Relaxed structures: Pbam PbZrO3(001) on Fm-3m CaSe(100)

1 cell of PbZrO3(001) on 4 of CaSe(100), with [100] along [001]; the film is strained by +0.7% and +0.3% in the plane and −0.1% along its normal. The learned potential PET-MAD placed the film on the substrate, for up to three pairs of terminations. DFT then relaxed up to 6 Å on each side of the interface, with the rest of the substrate held and the rest of the film rigid, and the same atoms of each slab alone.

The interface (28 Ca, 72 O, 24 Pb, 28 Se and 24 Zr atoms), relaxed in r2SCAN+rVV10:
176
Lattice="4.1864 4.1864 0 -8.3727 8.3727 0 0 0 56" pbc="T T F"
Se -2.093 2.092 6.608
Se 2.094 2.092 6.608
Se -6.279 6.279 6.608
Se -2.093 6.279 6.608
Ca 0.001 -0.001 6.72
Ca -4.186 4.185 6.72
Ca 0.001 4.185 6.72
Ca -4.186 8.372 6.72
Ca -2.093 2.093 9.573
Ca 2.094 2.093 9.573
Se -0.002 4.186 9.614
Se 4.185 4.186 9.614
Ca -6.279 6.279 9.573
Ca -2.093 6.279 9.573
Se -4.188 8.372 9.614
Se -0.002 8.372 9.614
Ca 0 0 12.552
Se -2.093 2.093 12.552
Se 2.093 2.093 12.552
Ca -4.186 4.186 12.552
Ca 0 4.186 12.552
Se -6.28 6.28 12.552
Se -2.093 6.279 12.552
Ca -4.186 8.373 12.552
Se 0 0 15.512
Ca -2.093 2.093 15.512
Ca 2.093 2.093 15.512
Se -4.186 4.186 15.512
Se 0 4.186 15.512
Ca -6.28 6.279 15.512
Ca -2.093 6.279 15.512
Se -4.186 8.373 15.512
Ca 0 0 18.473
Se -2.093 2.093 18.473
Se 2.093 2.093 18.473
Ca -4.186 4.186 18.473
Ca 0 4.186 18.473
Se -6.28 6.28 18.473
Se -2.093 6.279 18.473
Ca -4.186 8.373 18.473
Ca -2.111 2.134 21.368
Ca 2.071 2.091 21.382
Ca -2.053 6.262 21.368
Ca -2.095 10.444 21.382
Se -4.188 4.22 21.466
Se 0.034 4.185 21.467
Se 4.162 4.181 21.48
Se -4.192 8.348 21.48
Se -2.084 2.261 24.232
Se -1.925 6.289 24.232
Se -6.26 10.32 24.295
Se -2.241 10.486 24.294
Ca 3.998 4.214 24.512
Ca -4.159 8.184 24.512
Ca -4.121 4.315 24.938
Ca 0.128 4.252 24.936
O 2.578 4.281 26.595
O -4.093 6.765 26.592
O 0.081 2.62 26.848
O -1.567 8.454 26.848
Zr -1.96 2.155 26.926
O -2.48 4.231 26.935
O 0.044 5.894 26.937
Zr -2.032 6.412 26.924
Zr 2.143 2.22 26.986
Zr -6.153 6.329 26.984
O -6.241 8.523 27.292
O -4.036 10.504 27.292
Pb -3.92 4.368 28.949
O 2.129 5.994 28.939
O -2.384 6.316 28.936
Pb -4.327 8.361 28.906
Pb -4.199 12.421 28.906
O 2.065 2.689 28.979
Pb 0.185 4.454 28.952
O -5.683 6.251 28.977
O -6.023 8.489 30.701
O -4.071 10.728 30.701
O -2.216 4.235 30.812
O 0.046 6.161 30.805
Zr 2.122 2.142 31.017
Zr -1.975 2.216 31.023
Zr -6.231 6.311 31.013
Zr -1.971 6.396 31.018
O 0.078 2.165 31.172
O -2.021 8.453 31.17
O 2.171 4.27 31.386
O -4.104 6.366 31.385
Pb 4.033 4.06 33.051
Pb -3.912 4.503 33.054
Pb 0.317 4.478 33.054
O -1.865 6.006 33.052
O 1.793 6.508 33.052
O -6.348 6.723 33.052
Pb -4.286 8.208 33.054
O -5.815 10.408 33.053
O 2.174 4.271 34.72
O -4.104 6.368 34.721
O 0.083 2.175 34.913
O -2.01 8.456 34.926
Zr 2.123 2.141 35.094
Zr -1.957 2.213 35.095
Zr -6.233 6.316 35.095
Zr -1.973 6.408 35.095
O -2.228 4.235 35.345
O 0.049 6.151 35.353
O -5.988 8.491 35.35
O -4.07 10.759 35.357
O 2.137 2.629 37.143
Pb -3.879 4.415 37.145
Pb 0.227 4.513 37.146
O 2.21 5.917 37.143
O -5.744 6.333 37.144
O -2.466 6.39 37.143
Pb -4.328 8.302 37.142
Pb -4.239 12.394 37.142
O -2.228 4.236 38.941
O 0.049 6.15 38.933
O -5.985 8.491 38.935
O -4.07 10.765 38.932
Zr 2.124 2.141 39.193
Zr -1.957 2.212 39.192
Zr -6.233 6.316 39.193
Zr -1.974 6.409 39.191
O 0.083 2.173 39.374
O -2.011 8.456 39.359
O 2.171 4.27 39.568
O -4.104 6.366 39.566
Pb 4.033 4.06 41.233
Pb -3.912 4.503 41.236
Pb 0.317 4.478 41.236
O -1.865 6.006 41.234
O 1.793 6.508 41.234
O -6.348 6.723 41.234
Pb -4.286 8.208 41.236
O -5.815 10.408 41.234
O 2.174 4.271 42.901
O -4.104 6.368 42.903
O 0.083 2.175 43.095
O -2.01 8.456 43.108
Zr 2.123 2.141 43.276
Zr -1.957 2.213 43.277
Zr -6.233 6.316 43.277
Zr -1.973 6.408 43.277
O -2.228 4.235 43.527
O 0.049 6.151 43.535
O -5.988 8.491 43.532
O -4.07 10.759 43.539
O 2.191 2.605 45.329
Pb -3.859 4.413 45.316
Pb 0.231 4.518 45.319
O 2.155 5.941 45.33
O -2.437 6.342 45.33
O -5.77 6.383 45.331
Pb -4.348 8.306 45.311
Pb -4.253 12.393 45.312
O -2.412 4.183 47.182
O -0.002 5.954 47.196
O -5.776 8.541 47.194
O -4.018 10.964 47.186
Zr -1.936 2.166 47.409
Zr 2.107 2.193 47.41
Zr -6.184 6.289 47.409
Zr -2.028 6.43 47.408
O 0.086 2.171 47.559
O -2.028 8.454 47.553
O 2.175 4.269 47.729
O -4.106 6.346 47.731
Pb -3.615 4.423 49.391
Pb 0.236 4.762 49.384
O -1.821 5.817 49.372
O 1.639 6.561 49.372
O -6.395 6.9 49.372
Pb -4.595 8.305 49.376
O -5.654 10.361 49.373
Pb -4.255 12.156 49.386

The strained slab of Pbam PbZrO3(001) alone (72 O, 24 Pb and 24 Zr atoms), relaxed in r2SCAN+rVV10:
120
Lattice="4.1864 4.1864 0 -8.3727 8.3727 0 0 0 35.84" pbc="T T F"
O 2.179 4.272 6.541
O -4.102 6.365 6.535
O 0.086 2.181 6.657
O -2.006 8.458 6.659
Zr -1.922 2.086 6.943
Zr 2.094 2.27 6.944
Zr -6.103 6.281 6.942
Zr -2.104 6.45 6.941
O -2.07 4.238 7.123
O 0.052 6.304 7.125
O -6.131 8.493 7.123
O -4.066 10.613 7.123
Pb -3.872 4.211 8.734
Pb 0.029 4.503 8.735
Pb -4.335 8.514 8.74
Pb -4.048 12.411 8.741
O 2.048 2.543 8.869
O 2.313 6.002 8.869
O -5.827 6.233 8.867
O -2.377 6.499 8.866
O -2.163 4.244 10.609
O 0.055 6.212 10.601
O -6.042 8.487 10.605
O -4.072 10.708 10.603
Zr -1.953 2.205 10.935
Zr 2.122 2.152 10.937
Zr -6.221 6.311 10.932
Zr -1.982 6.418 10.93
O 0.085 2.176 11.165
O -2.007 8.458 11.162
O 2.174 4.273 11.294
O -4.101 6.368 11.293
Pb 4.037 4.063 12.96
Pb -3.909 4.506 12.963
Pb 0.321 4.481 12.962
O -1.861 6.009 12.961
O 1.797 6.51 12.961
O -6.345 6.726 12.961
Pb -4.283 8.211 12.962
O -5.812 10.41 12.961
O 2.178 4.274 14.628
O -4.101 6.37 14.629
O 0.086 2.178 14.822
O -2.007 8.459 14.834
Zr 2.126 2.143 15.003
Zr -1.954 2.216 15.004
Zr -6.23 6.319 15.004
Zr -1.97 6.411 15.004
O -2.225 4.238 15.254
O 0.052 6.154 15.262
O -5.985 8.493 15.259
O -4.066 10.762 15.266
O 2.14 2.632 17.052
Pb -3.876 4.418 17.054
Pb 0.23 4.516 17.054
O 2.213 5.92 17.051
O -5.741 6.335 17.052
O -2.463 6.393 17.052
Pb -4.325 8.304 17.051
Pb -4.236 12.397 17.05
O -2.224 4.238 18.849
O 0.052 6.153 18.842
O -5.982 8.493 18.843
O -4.067 10.767 18.84
Zr 2.127 2.143 19.102
Zr -1.953 2.215 19.101
Zr -6.23 6.319 19.102
Zr -1.97 6.411 19.1
O 0.086 2.175 19.282
O -2.008 8.459 19.268
O 2.174 4.273 19.476
O -4.101 6.368 19.475
Pb 4.037 4.063 21.142
Pb -3.909 4.506 21.145
Pb 0.321 4.481 21.144
O -1.861 6.009 21.142
O 1.797 6.51 21.143
O -6.345 6.726 21.143
Pb -4.283 8.211 21.144
O -5.812 10.41 21.143
O 2.178 4.274 22.81
O -4.101 6.37 22.811
O 0.086 2.178 23.003
O -2.007 8.459 23.016
Zr 2.126 2.143 23.185
Zr -1.954 2.216 23.185
Zr -6.23 6.319 23.185
Zr -1.97 6.411 23.186
O -2.225 4.238 23.436
O 0.052 6.154 23.444
O -5.985 8.493 23.441
O -4.066 10.762 23.448
O 2.194 2.607 25.238
Pb -3.856 4.416 25.225
Pb 0.235 4.52 25.228
O 2.158 5.943 25.238
O -2.434 6.344 25.239
O -5.766 6.385 25.24
Pb -4.345 8.308 25.219
Pb -4.249 12.395 25.221
O -2.408 4.185 27.09
O 0.001 5.956 27.104
O -5.772 8.544 27.103
O -4.014 10.966 27.094
Zr -1.933 2.168 27.317
Zr 2.11 2.196 27.318
Zr -6.181 6.292 27.317
Zr -2.025 6.433 27.316
O 0.089 2.174 27.467
O -2.025 8.456 27.461
O 2.178 4.272 27.638
O -4.102 6.349 27.64
Pb -3.612 4.426 29.299
Pb 0.24 4.765 29.293
O -1.817 5.819 29.28
O 1.642 6.564 29.28
O -6.391 6.903 29.28
Pb -4.592 8.308 29.284
O -5.65 10.364 29.281
Pb -4.251 12.158 29.295

The interface (28 Ca, 72 O, 24 Pb, 28 Se and 24 Zr atoms), relaxed in r2SCAN+rVV10:
176
Lattice="4.1864 4.1864 0 -8.3727 8.3727 0 0 0 56" pbc="T T F"
Se -2.093 2.092 6.569
Se 2.094 2.092 6.569
Se -6.279 6.279 6.569
Se -2.093 6.279 6.569
Ca 0.001 -0.001 6.681
Ca -4.186 4.185 6.681
Ca 0.001 4.185 6.681
Ca -4.186 8.372 6.681
Ca -2.093 2.093 9.534
Ca 2.094 2.093 9.534
Ca -6.279 6.279 9.534
Ca -2.093 6.279 9.534
Se -0.002 4.186 9.576
Se 4.185 4.186 9.576
Se -4.188 8.372 9.576
Se -0.002 8.372 9.576
Ca 0 0 12.513
Se -2.093 2.093 12.513
Se 2.093 2.093 12.513
Ca -4.186 4.186 12.513
Ca 0 4.186 12.513
Se -6.28 6.28 12.513
Se -2.093 6.279 12.513
Ca -4.186 8.373 12.513
Se 0 0 15.474
Ca -2.093 2.093 15.474
Ca 2.093 2.093 15.474
Se -4.186 4.186 15.474
Se 0 4.186 15.474
Ca -6.28 6.279 15.474
Ca -2.093 6.279 15.474
Se -4.186 8.373 15.474
Ca 0 0 18.434
Se -2.093 2.093 18.434
Se 2.093 2.093 18.434
Ca -4.186 4.186 18.434
Ca 0 4.186 18.434
Se -6.28 6.28 18.434
Se -2.093 6.279 18.434
Ca -4.186 8.373 18.434
Ca -2.071 2.084 21.331
Ca 2.077 2.119 21.326
Ca -2.085 6.271 21.337
Ca -2.102 10.455 21.336
Se -0.004 4.206 21.439
Se -8.351 8.364 21.438
Se -4.207 8.367 21.439
Se 0.009 8.361 21.452
Se -1.998 2.07 24.198
Se 2.06 2.192 24.187
Se -2.152 6.334 24.229
Se -2.072 10.325 24.223
Ca -4.34 8.402 24.486
Ca 0.054 8.282 24.637
Ca 0 4.231 24.778
Ca -8.274 8.362 24.81
O -5.793 8.42 26.579
O -1.494 4.245 26.75
O 0.094 6.832 26.699
O -4.12 10.963 26.716
Zr -2.052 2.09 26.882
O 1.734 4.229 26.887
Zr -2.048 6.3 26.909
Zr -6.202 6.434 26.921
Zr -6.13 10.507 26.89
O 0.064 1.738 26.96
O -4.091 5.999 27.008
O -2.215 8.421 27.222
Pb -0.111 8.293 28.709
Pb -0.138 4.111 28.776
O -2.131 2.419 28.893
O -1.654 6.11 28.914
O -6.505 6.551 28.921
O -6.139 10.178 28.898
Pb 0.222 0.262 28.992
Pb -3.898 8.569 29.045
O 0.071 2.112 30.644
O -2.02 8.432 30.562
O 2.195 4.24 30.823
O -4.092 6.408 30.773
Zr -2.042 2.113 30.971
Zr 2.167 2.212 30.969
Zr -2.032 6.304 30.975
Zr -6.128 6.359 30.973
O -1.839 4.274 31.233
O -6.428 8.381 31.218
O -4.154 10.273 31.161
O 0.112 6.503 31.26
O -1.563 2.121 33.01
O 1.716 2.178 33.009
Pb -0.147 4.089 33.008
O -2.054 6.79 33.009
Pb -0.058 8.182 33.008
Pb -8.07 8.575 33.011
Pb -3.964 8.674 33.012
O -1.982 10.078 33.009
O -1.804 4.279 34.801
O 0.111 6.553 34.798
O -6.419 8.396 34.807
O -4.143 10.311 34.799
Zr -2.052 2.104 35.059
Zr -2.067 6.301 35.059
Zr -6.148 6.373 35.058
Zr -6.165 10.569 35.057
O 2.171 4.244 35.225
O -4.109 6.333 35.24
O 0.077 2.154 35.432
O -2.021 8.431 35.434
Pb 0.269 0.291 37.102
O -2.167 2.511 37.1
Pb -0.105 3.996 37.102
O -1.634 6.196 37.1
Pb -0.158 8.221 37.099
Pb -3.874 8.639 37.102
O -6.056 10.167 37.1
O -2.398 10.668 37.1
O 0.077 2.155 38.769
O -2.017 8.432 38.768
O 2.171 4.244 38.974
O -4.109 6.336 38.961
Zr -2.052 2.104 39.143
Zr -2.068 6.301 39.142
Zr -6.148 6.374 39.143
Zr -6.164 10.569 39.143
O -1.807 4.279 39.398
O 0.112 6.547 39.405
O -6.42 8.396 39.393
O -4.143 10.312 39.401
O -1.563 2.121 41.191
O 1.716 2.178 41.191
Pb -0.147 4.089 41.19
O -2.054 6.79 41.191
Pb -0.058 8.182 41.19
Pb -8.07 8.575 41.193
Pb -3.964 8.674 41.194
O -1.982 10.078 41.191
O -1.804 4.279 42.983
O 0.111 6.553 42.98
O -6.419 8.396 42.989
O -4.143 10.311 42.981
Zr -2.052 2.104 43.241
Zr -2.067 6.301 43.241
Zr -6.148 6.373 43.24
Zr -6.165 10.569 43.239
O 2.171 4.244 43.407
O -4.109 6.333 43.422
O 0.077 2.154 43.614
O -2.021 8.431 43.616
Pb 0.279 0.305 45.269
O -2.175 2.513 45.286
Pb -0.124 3.991 45.27
O -1.648 6.181 45.285
Pb -0.178 8.226 45.269
Pb -3.862 8.634 45.271
O -6.045 10.164 45.285
O -2.382 10.681 45.285
O 0.076 2.153 46.817
O -2.017 8.429 46.814
Zr -2.047 2.132 47.346
O 2.171 4.245 47.282
O -4.11 6.334 47.27
Zr -2.041 6.309 47.344
Zr -6.181 6.367 47.343
Zr -6.174 10.546 47.344
O -1.631 4.3 47.622
O 0.132 6.727 47.627
O -6.59 8.374 47.618
O -4.165 10.136 47.622
O -1.347 2.071 49.304
O 1.498 2.228 49.301
O -2.102 7.008 49.302
O -1.936 9.852 49.3
Pb 0.233 0.389 49.41
Pb -0.083 3.909 49.415
Pb -0.261 8.265 49.422
Pb -3.779 8.596 49.419

The strained slab of Pbam PbZrO3(001) alone (72 O, 24 Pb and 24 Zr atoms), relaxed in r2SCAN+rVV10:
120
Lattice="4.1864 4.1864 0 -8.3727 8.3727 0 0 0 35.84" pbc="T T F"
O -6.225 8.439 6.497
O -4.094 10.496 6.5
O -1.874 4.196 6.702
O 0.036 6.465 6.706
O 2 4.191 6.811
O -4.155 6.159 6.816
Zr -2.076 2.082 6.882
Zr -2.087 6.277 6.888
Zr -6.285 6.479 6.873
Zr -6.053 10.434 6.869
O 0.056 2.078 7.077
O -2.076 8.403 7.081
Pb 0.036 4.091 8.359
Pb -0.085 8.383 8.383
O -2.2 2.224 8.81
O -1.927 6.145 8.812
O -6.465 6.53 8.818
O -6.015 10.246 8.817
Pb 0.163 0.356 8.944
Pb -3.815 8.51 8.975
O 0.096 2.172 10.488
O -1.973 8.445 10.479
O 2.317 4.252 10.776
O -4.089 6.491 10.757
Zr -2.041 2.151 10.891
Zr 2.194 2.231 10.896
Zr -2.006 6.3 10.897
Zr -6.11 6.361 10.899
O -6.471 8.393 11.094
O -4.139 10.241 11.082
O -1.892 4.27 11.19
O 0.112 6.453 11.194
O -1.556 2.122 12.926
O 1.723 2.179 12.926
Pb -0.139 4.09 12.925
O -2.047 6.791 12.926
Pb -0.05 8.183 12.925
Pb -8.063 8.576 12.928
Pb -3.957 8.675 12.929
O -1.975 10.079 12.926
O -1.797 4.28 14.717
O 0.118 6.553 14.715
O -6.412 8.397 14.723
O -4.136 10.312 14.716
Zr -2.045 2.105 14.976
Zr -2.06 6.303 14.976
Zr -6.141 6.374 14.975
Zr -6.158 10.57 14.974
O 2.178 4.245 15.142
O -4.101 6.335 15.156
O 0.084 2.155 15.349
O -2.014 8.432 15.351
Pb 0.276 0.292 17.019
O -2.16 2.512 17.017
Pb -0.097 3.997 17.018
O -1.627 6.197 17.017
Pb -0.151 8.222 17.016
Pb -3.867 8.64 17.018
O -6.049 10.168 17.017
O -2.391 10.669 17.017
O 0.084 2.156 18.685
O -2.01 8.433 18.684
O 2.178 4.245 18.89
O -4.101 6.337 18.878
Zr -2.045 2.105 19.06
Zr -2.061 6.302 19.059
Zr -6.141 6.375 19.06
Zr -6.157 10.569 19.06
O -1.8 4.28 19.315
O 0.119 6.548 19.322
O -6.412 8.397 19.31
O -4.136 10.313 19.318
O -1.556 2.122 21.108
O 1.723 2.179 21.108
Pb -0.139 4.09 21.107
O -2.047 6.791 21.108
Pb -0.05 8.183 21.107
Pb -8.063 8.576 21.11
Pb -3.957 8.675 21.11
O -1.975 10.079 21.108
O -1.797 4.28 22.899
O 0.118 6.553 22.897
O -6.412 8.397 22.905
O -4.136 10.312 22.898
Zr -2.045 2.105 23.158
Zr -2.06 6.303 23.158
Zr -6.141 6.374 23.157
Zr -6.158 10.57 23.156
O 2.178 4.245 23.324
O -4.101 6.335 23.338
O 0.084 2.155 23.531
O -2.014 8.432 23.533
Pb 0.286 0.306 25.186
O -2.167 2.514 25.202
Pb -0.117 3.992 25.187
O -1.641 6.182 25.202
Pb -0.171 8.227 25.186
Pb -3.854 8.635 25.187
O -6.038 10.165 25.202
O -2.375 10.682 25.202
O 0.083 2.154 26.734
O -2.01 8.43 26.73
O 2.178 4.246 27.199
O -4.103 6.335 27.187
Zr -2.04 2.134 27.263
Zr -2.034 6.31 27.261
Zr -6.174 6.368 27.259
Zr -6.167 10.547 27.261
O -1.623 4.301 27.539
O 0.139 6.728 27.543
O -6.582 8.375 27.535
O -4.158 10.137 27.539
O -1.34 2.072 29.221
O 1.505 2.229 29.218
O -2.095 7.009 29.219
O -1.929 9.853 29.216
Pb 0.24 0.39 29.327
Pb -0.076 3.91 29.332
Pb -0.254 8.266 29.339
Pb -3.772 8.597 29.336

The interface (28 Ca, 72 O, 24 Pb, 28 Se and 24 Zr atoms), relaxed in r2SCAN+rVV10:
176
Lattice="4.1864 4.1864 0 -8.3727 8.3727 0 0 0 57.6" pbc="T T F"
Se -2.093 2.092 7.274
Se 2.094 2.092 7.274
Se -6.279 6.279 7.274
Se -2.093 6.279 7.274
Ca 0.001 -0.001 7.386
Ca -4.186 4.185 7.386
Ca 0.001 4.185 7.386
Ca -4.186 8.372 7.386
Ca -2.093 2.093 10.24
Ca 2.094 2.093 10.24
Ca -6.279 6.279 10.24
Ca -2.093 6.279 10.24
Se -0.002 4.186 10.281
Se 4.185 4.186 10.281
Se -4.188 8.372 10.281
Se -0.002 8.372 10.281
Ca 0 0 13.219
Se -2.093 2.093 13.219
Se 2.093 2.093 13.219
Ca -4.186 4.186 13.219
Ca 0 4.186 13.219
Se -6.28 6.28 13.219
Se -2.093 6.279 13.219
Ca -4.186 8.373 13.219
Se 0 0 16.179
Ca -2.093 2.093 16.179
Ca 2.093 2.093 16.179
Se -4.186 4.186 16.179
Se 0 4.186 16.179
Ca -6.28 6.279 16.179
Ca -2.093 6.279 16.179
Se -4.186 8.373 16.179
Ca 0 0 19.139
Se -2.093 2.093 19.139
Se 2.093 2.093 19.139
Ca -4.186 4.186 19.139
Ca 0 4.186 19.139
Se -6.28 6.28 19.139
Se -2.093 6.279 19.139
Ca -4.186 8.373 19.139
Ca 2.089 2.095 22.05
Se -4.179 4.186 22.128
Se -0.007 4.189 22.127
Ca -6.275 6.279 22.052
Ca -2.094 6.285 22.052
Ca 2.095 6.276 22.051
Se -4.187 8.38 22.128
Se -4.185 12.553 22.128
Se 2.044 2.098 24.965
Se 2.097 6.233 24.965
Se -6.23 6.279 24.968
Se -2.095 6.332 24.968
Ca -4.131 4.19 25.225
Ca -0.053 4.189 25.224
Ca -4.186 8.429 25.225
Ca -4.187 12.508 25.225
O -3.712 4.188 27.558
O -0.464 4.185 27.559
O -4.187 8.847 27.559
O -4.19 12.095 27.559
Pb -2.067 2.391 27.833
Pb -2.119 5.99 27.838
Pb -2.385 10.441 27.838
Pb -5.984 10.493 27.832
O -0.139 2.093 29.512
O 2.092 4.045 29.513
O -4.056 6.285 29.5
O -2.088 8.501 29.495
Zr 0.028 0.089 29.635
Zr 0.087 4.217 29.635
Zr -4.212 8.29 29.639
Zr -0.084 8.35 29.639
O 0.009 6.283 29.755
O -6.278 8.38 29.756
O -2.09 4.195 29.982
O -4.177 10.469 29.983
Pb -1.863 2.347 31.702
O 0.126 3.849 31.701
O 3.845 4.313 31.7
O -4.31 4.53 31.7
Pb -2.31 6.025 31.708
O -3.838 8.251 31.7
Pb -2.352 10.251 31.707
Pb -6.027 10.7 31.698
O -2.092 4.193 33.366
O -4.186 10.47 33.365
O 0.002 6.282 33.571
O -6.278 8.374 33.559
Zr 0.039 4.234 33.741
Zr -4.237 8.339 33.74
Zr -0.034 8.328 33.741
Zr -8.317 8.412 33.741
O -0.216 2.061 33.991
O 2.061 3.977 33.999
O -3.976 6.316 33.996
O -2.057 8.585 34.003
Pb -1.867 2.241 35.791
Pb 2.239 2.339 35.791
O -3.732 4.159 35.789
O -0.453 4.216 35.789
Pb -2.316 6.127 35.788
O -4.223 8.828 35.789
Pb -2.227 10.22 35.788
O -4.151 12.116 35.789
O -0.215 2.061 37.586
O 2.061 3.976 37.579
O -3.973 6.317 37.58
O -2.058 8.591 37.578
Zr 0.038 4.234 37.837
Zr -4.236 8.339 37.839
Zr -0.035 8.329 37.839
Zr -8.317 8.411 37.838
O 0.001 6.282 38.005
O -6.278 8.371 38.019
O -2.092 4.191 38.212
O -4.19 10.469 38.214
Pb -1.9 2.329 39.882
O 0.148 3.832 39.88
O 3.806 4.334 39.88
O -4.336 4.549 39.88
Pb -2.274 6.034 39.881
O -3.803 8.233 39.88
Pb -2.327 10.259 39.879
Pb -6.043 10.677 39.881
O -2.092 4.193 41.548
O -4.186 10.47 41.547
O -6.278 8.374 41.741
O 0.002 6.282 41.753
Zr 0.039 4.234 41.923
Zr -4.237 8.339 41.922
Zr -0.034 8.328 41.923
Zr -8.317 8.412 41.923
O -0.216 2.061 42.173
O 2.061 3.977 42.181
O -3.976 6.316 42.178
O -2.057 8.585 42.185
Pb -1.867 2.241 43.973
Pb 2.239 2.339 43.973
O -3.732 4.159 43.971
O -0.453 4.216 43.971
Pb -2.316 6.127 43.97
O -4.223 8.828 43.971
Pb -2.227 10.22 43.97
O -4.151 12.116 43.971
O -0.215 2.061 45.768
O 2.061 3.976 45.761
O -3.973 6.317 45.762
O -2.058 8.591 45.76
Zr 0.037 0.042 46.009
Zr 0.036 4.225 46.013
Zr -4.223 8.338 46.009
Zr -0.034 8.341 46.013
O 0.002 6.282 46.137
O -6.278 8.375 46.161
O -2.092 4.19 46.479
O -4.188 10.469 46.479
O -0.208 0.219 48.081
O 0.225 3.993 48.082
O -3.972 8.159 48.08
O -0.221 8.569 48.083
Pb -2.06 2.365 48.228
Pb -2.129 6.006 48.233
Pb -2.371 10.433 48.212
Pb -6.007 10.502 48.215
O -2.089 4.187 49.746
O -4.184 10.467 49.74
Zr -0.007 0.156 50.014
Zr 0.159 4.18 50.017
O 0 6.281 50.035
Zr -4.179 8.221 50.013
O -6.276 8.371 50.029
Zr -0.159 8.382 50.019
O -0.097 2.139 50.307
O 2.141 4.092 50.319
O -4.08 6.234 50.302
O -2.138 8.471 50.321

The strained slab of Pbam PbZrO3(001) alone (72 O, 24 Pb and 24 Zr atoms), relaxed in r2SCAN+rVV10:
120
Lattice="4.1864 4.1864 0 -8.3727 8.3727 0 0 0 35.84" pbc="T T F"
Pb -1.956 2.427 6.578
Pb -2.229 5.949 6.576
Pb -2.424 10.328 6.574
Pb -5.946 10.608 6.575
O -3.516 4.121 6.665
O -0.667 4.256 6.665
O -4.255 9.044 6.666
O -4.114 11.892 6.666
O -0.408 2.036 8.359
O 2.036 3.778 8.357
O -3.775 6.342 8.358
O -2.031 8.785 8.356
Zr 0.02 0.028 8.615
Zr 0.027 4.207 8.614
Zr -4.202 8.35 8.615
Zr -0.023 8.359 8.615
O 0.005 6.282 8.654
O -6.277 8.375 8.659
O -2.091 4.191 9.119
O -4.184 10.468 9.12
Pb -1.881 2.344 10.698
O 0.15 3.819 10.674
O 3.814 4.336 10.674
O -4.332 4.559 10.674
Pb -2.297 6.032 10.698
O -3.808 8.229 10.674
Pb -2.342 10.259 10.695
Pb -6.026 10.679 10.695
O -2.091 4.193 12.345
O -4.184 10.47 12.344
O -6.276 8.374 12.537
O 0.004 6.282 12.55
Zr 0.041 4.234 12.72
Zr -4.236 8.339 12.719
Zr -0.033 8.328 12.72
Zr -8.316 8.412 12.72
O -0.214 2.061 12.97
O 2.063 3.977 12.978
O -3.974 6.316 12.975
O -2.056 8.585 12.982
Pb -1.865 2.241 14.77
Pb 2.241 2.339 14.77
O -3.73 4.159 14.768
O -0.452 4.216 14.768
Pb -2.314 6.127 14.767
O -4.222 8.828 14.768
Pb -2.225 10.22 14.767
O -4.149 12.116 14.768
O -0.214 2.061 16.565
O 2.062 3.976 16.558
O -3.971 6.317 16.559
O -2.056 8.591 16.556
Zr 0.04 4.234 16.816
Zr -4.234 8.339 16.817
Zr -0.033 8.329 16.818
Zr -8.315 8.411 16.817
O 0.003 6.282 16.984
O -6.276 8.371 16.998
O -2.09 4.191 17.191
O -4.188 10.469 17.192
Pb -1.898 2.329 18.861
O 0.149 3.832 18.859
O 3.807 4.334 18.859
O -4.334 4.549 18.859
Pb -2.272 6.034 18.86
O -3.801 8.233 18.859
Pb -2.325 10.259 18.858
Pb -6.041 10.677 18.86
O -2.091 4.193 20.527
O -4.184 10.47 20.526
O 0.004 6.282 20.732
O -6.276 8.374 20.72
Zr 0.041 4.234 20.902
Zr -4.236 8.339 20.901
Zr -0.033 8.328 20.901
Zr -8.316 8.412 20.901
O -0.214 2.061 21.152
O 2.063 3.977 21.16
O -3.974 6.316 21.157
O -2.056 8.585 21.164
O -3.73 4.159 22.95
O -0.452 4.216 22.95
Pb -2.314 6.127 22.949
O -4.222 8.828 22.95
Pb -2.225 10.22 22.948
O -4.149 12.116 22.949
Pb -1.865 2.241 22.952
Pb 2.241 2.339 22.952
O -0.214 2.061 24.747
O 2.062 3.976 24.74
O -3.971 6.317 24.741
O -2.056 8.591 24.738
Zr 0.039 0.042 24.988
Zr 0.038 4.225 24.992
Zr -4.221 8.338 24.988
Zr -0.032 8.341 24.992
O 0.003 6.282 25.116
O -6.276 8.375 25.14
O -2.09 4.19 25.458
O -4.186 10.469 25.458
O -0.206 0.219 27.06
O 0.227 3.993 27.061
O -3.971 8.159 27.059
O -0.219 8.569 27.062
Pb -2.058 2.365 27.207
Pb -2.127 6.006 27.212
Pb -2.369 10.433 27.191
Pb -6.005 10.502 27.194
O -2.088 4.187 28.724
O -4.183 10.467 28.719
Zr -0.005 0.156 28.993
Zr 0.161 4.18 28.996
O 0.002 6.281 29.014
Zr -4.177 8.221 28.992
O -6.275 8.371 29.008
Zr -0.157 8.382 28.997
O -0.095 2.139 29.286
O 2.143 4.092 29.298
O -4.079 6.234 29.281
O -2.136 8.471 29.3
